Relaxed structures from a DFT study of a free-standing (011) film of 8 cation layers cut from polar orthorhombic (Pca21) HfO2; polar axis c, with 1 × (F⁻ added on the positive face and H⁺ added on the negative face) per 37 Å² cell

They can include metastable forms, forms that only their symmetry keeps from distorting, and reference structures, such as a clean host or a free molecule. Many lattices were held, and may come from another functional. Learned potentials proposed many of the starting structures, and made any amorphous part.

A film (1 F, 1 H, 16 Hf and 32 O atoms), relaxed in r2SCAN+rVV10:
50
Lattice="5.2247 0 0 0 7.1084 0 0 0 29" pbc="T T F"
F 5.202 6.699 6.996
O 4.022 1.716 8.698
Hf 0.128 0.144 8.81
O 1.338 1.8 8.785
O 3.532 4.385 9.21
O 0.874 5.242 9.195
Hf 0.015 3.364 9.27
Hf 2.757 1.65 10.323
O 3.932 6.905 10.341
Hf 2.448 5.329 10.538
O 1.314 0.14 10.683
O 4.457 2.665 11.015
O 1.651 3.352 10.97
O 3.866 5.095 12.185
Hf 5.026 7.011 12.239
O 3.233 0.942 12.522
O 1.263 5.417 12.48
Hf 0.177 3.581 12.552
O 0.667 1.539 13.103
O 3.973 3.325 14.028
Hf 2.794 5.204 14.04
Hf 2.444 1.709 14.194
O 1.395 3.623 14.3
O 4.56 6.342 14.269
O 1.948 6.852 14.864
O 3.842 1.54 15.792
Hf 5.037 3.386 15.91
Hf 0.162 7.071 15.964
O 1.219 1.822 16.077
O 3.283 4.56 16.066
O 0.662 5.088 16.596
O 3.976 6.841 17.533
Hf 2.764 1.634 17.616
Hf 2.41 5.249 17.732
O 1.371 0.03 17.857
O 4.512 2.815 17.903
O 1.886 3.293 18.394
O 3.808 5.093 19.345
Hf 5.045 6.906 19.346
O 3.306 0.991 19.578
O 1.214 5.349 19.64
Hf 0.089 3.493 19.723
O 0.669 1.495 20.111
Hf 2.7 5.11 21.106
Hf 2.375 1.664 21.171
O 3.851 3.231 21.176
O 4.589 6.237 21.358
O 1.415 3.546 21.455
O 2.097 6.917 21.936
H 0.057 6.438 22.004

A film (1 F, 1 H, 16 Hf and 32 O atoms), relaxed in r2SCAN+rVV10:
50
Lattice="5.2247 0 0 0 7.1084 0 0 0 29.1" pbc="T T F"
F 5.206 6.717 7.021
O 4.026 1.733 8.722
Hf 0.132 0.161 8.836
O 1.342 1.818 8.811
O 3.536 4.404 9.233
O 0.878 5.26 9.221
Hf 0.019 3.382 9.294
Hf 2.761 1.667 10.347
O 3.937 6.922 10.365
Hf 2.452 5.347 10.562
O 1.318 0.157 10.708
O 4.459 2.685 11.039
O 1.655 3.369 10.995
O 3.872 5.115 12.209
Hf 5.032 7.027 12.266
O 3.237 0.954 12.545
O 1.27 5.436 12.504
Hf 0.182 3.601 12.574
O 0.671 1.559 13.124
O 3.973 3.342 14.048
Hf 2.801 5.226 14.064
Hf 2.445 1.725 14.212
O 1.398 3.644 14.323
O 4.568 6.357 14.3
O 1.949 6.868 14.893
O 3.85 1.549 15.802
Hf 5.044 3.403 15.922
Hf 0.165 7.089 16.007
O 1.227 1.842 16.092
O 3.291 4.582 16.092
O 0.666 5.101 16.623
Hf 2.773 1.643 17.617
O 3.975 6.867 17.582
Hf 2.413 5.292 17.744
O 1.38 0.048 17.878
O 4.546 2.797 17.906
O 1.904 3.324 18.403
O 3.871 5.032 19.299
Hf 5.013 6.915 19.448
O 3.312 1.078 19.582
Hf 0.175 3.482 19.688
O 1.259 5.385 19.717
O 0.733 1.497 20.145
Hf 2.855 5.083 21.079
Hf 2.443 1.717 21.202
O 3.93 3.26 21.198
O 4.381 6.415 21.355
O 1.489 3.506 21.462
O 1.894 6.918 22.049
H 0.916 6.791 22.079
